Relaxed crystal structures

MgFeCrO4 (Imma), relaxed in r2SCAN+U:
{"group": "Imma", "cell": {"a": 5.894, "b": 5.877, "c": 8.342}, "sites": [["Fe", "4e", 0, 0.25, 0.883], ["Mg", "4b", 0, 0, 0.5], ["Cr", "4c", 0.25, 0.25, 0.25], ["O", "8h", 0, 0.4807, 0.2515], ["O", "8i", 0.2598, 0.25, 0.0136]]}

Fe3CrO6 (R3), relaxed in r2SCAN+U:
{"group": "R3", "cell": {"a": 5.037, "c": 27.391}, "sites": [["Cr", "3a", 0, 0, 0.0772], ["Fe", "3a", 0, 0, 0.1801], ["Cr", "3a", 0, 0, 0.3274], ["Fe", "3a", 0, 0, 0.4278], ["Fe", "3a", 0, 0, 0.5742], ["Fe", "3a", 0, 0, 0.6784], ["Fe", "3a", 0, 0, 0.8241], ["Fe", "3a", 0, 0, 0.9307], ["O", "9b", 0.6978, 0.001, 0.1251], ["O", "9b", 0.3081, 0.0064, 0.3757], ["O", "9b", 0.6963, 0.0068, 0.6267], ["O", "9b", 0.3057, 0.002, 0.876]]}

Fe3CrO6 (R3), relaxed in PBE+U:
{"group": "R3", "cell": {"a": 5.09, "c": 27.792}, "sites": [["Cr", "3a", 0, 0, 0.0772], ["Fe", "3a", 0, 0, 0.1805], ["Cr", "3a", 0, 0, 0.3288], ["Fe", "3a", 0, 0, 0.4287], ["Fe", "3a", 0, 0, 0.574], ["Fe", "3a", 0, 0, 0.6775], ["Fe", "3a", 0, 0, 0.8242], ["Fe", "3a", 0, 0, 0.9309], ["O", "9b", 0.6975, 0.0021, 0.1255], ["O", "9b", 0.3066, 0.0039, 0.3759], ["O", "9b", 0.6955, 0.0034, 0.6266], ["O", "9b", 0.3063, 0.0022, 0.876]]}
